Relaxed structures: I4/m Nb5Te4(100) on Fm-3m Cu(110)

1 cell of Nb5Te4(100) on 4 of Cu(110), with [001] along [001]; the film is strained by −2.3% and −3.1% in the plane and +3.2% along its normal. The learned potential PET-MAD placed the film on the substrate, for up to three pairs of terminations. DFT then relaxed up to 6 Å on each side of the interface, with the rest of the substrate held and the rest of the film rigid, and the same atoms of each slab alone.

The interface (40 Cu, 15 Nb and 12 Te atoms), relaxed in r2SCAN+rVV10:
67
Lattice="0 3.5694 0 -10.0957 0 0 0 0 43.2" pbc="T T F"
Cu -8.83 1.783 6.712
Cu -6.306 1.783 6.712
Cu -3.782 1.783 6.712
Cu -1.258 1.783 6.712
Cu -10.092 3.568 7.847
Cu -7.568 3.568 7.847
Cu -5.044 3.568 7.847
Cu -2.52 3.568 7.847
Cu -8.829 1.785 9.145
Cu -6.305 1.785 9.145
Cu -3.781 1.785 9.145
Cu -1.257 1.785 9.145
Cu -10.094 0 10.38
Cu -7.57 0 10.38
Cu -5.046 0 10.38
Cu -2.523 0 10.38
Cu -8.834 1.785 11.618
Cu -6.31 1.785 11.618
Cu -3.786 1.785 11.618
Cu -1.262 1.785 11.618
Cu -10.094 0 12.894
Cu -7.577 0 12.892
Cu -5.056 0 12.859
Cu -2.522 0 12.868
Cu -6.322 1.785 14.127
Cu -3.79 1.785 14.099
Cu -1.263 1.784 14.123
Cu -8.837 1.785 14.161
Cu -5.067 0 15.34
Cu -7.595 0 15.42
Cu -0.001 0 15.403
Cu -2.515 3.569 15.359
Cu -6.378 1.784 16.65
Cu -3.79 1.784 16.565
Cu -8.843 1.784 16.734
Cu -1.234 1.784 16.662
Cu -5.177 3.569 17.778
Cu -2.451 3.569 17.829
Cu -10.082 3.569 17.866
Cu -7.594 3.569 17.95
Te -3.859 1.782 19.278
Nb -5.779 3.568 20.568
Nb -3.215 3.567 21.308
Te -7.755 1.783 21.644
Nb -4.92 1.782 22.618
Te -1.91 1.782 23.064
Nb -6.845 3.568 23.738
Nb -3.592 3.565 24.515
Te -9.357 0.001 24.785
Te -5.537 1.781 25.509
Nb -1.163 1.772 25.781
Nb -8.084 1.804 26.566
Te -2.834 3.545 27.187
Nb -9.98 3.563 27.82
Te -7.024 3.56 28.448
Nb -1.779 1.741 29.073
Nb -8.699 1.767 29.854
Te -4.324 1.799 30.141
Te -0.475 3.545 30.853
Nb -6.273 0.003 31.116
Nb -3.009 0.003 31.887
Te -7.888 1.784 32.634
Nb -4.934 1.792 32.982
Te -2.124 1.785 33.922
Nb -6.591 3.568 34.466
Nb -4.114 0.001 35.029
Te -5.783 1.783 36.619

The strained slab of I4/m Nb5Te4(100) alone (15 Nb and 12 Te atoms), relaxed in r2SCAN+rVV10:
27
Lattice="0 3.5694 0 -10.0957 0 0 0 0 30.72" pbc="T T F"
Te -4.086 1.78 6.599
Nb -5.708 3.565 8.179
Nb -3.267 3.564 8.694
Te -7.724 1.781 9.287
Nb -4.877 1.78 10.181
Te -1.918 1.78 10.526
Nb -6.82 3.566 11.321
Nb -3.53 3.563 12.044
Te -9.344 3.567 12.324
Te -5.483 1.78 13.074
Nb -1.138 1.77 13.308
Nb -8.059 1.802 14.093
Te -2.809 3.543 14.714
Nb -9.955 3.561 15.347
Te -6.998 3.558 15.975
Nb -1.753 1.738 16.6
Nb -8.674 1.765 17.382
Te -4.298 1.796 17.669
Te -0.45 3.542 18.381
Nb -6.247 0.001 18.643
Nb -2.984 0.001 19.415
Te -7.863 1.781 20.162
Nb -4.909 1.789 20.509
Te -2.099 1.783 21.449
Nb -6.566 3.566 21.994
Nb -4.089 3.568 22.557
Te -5.758 1.781 24.146
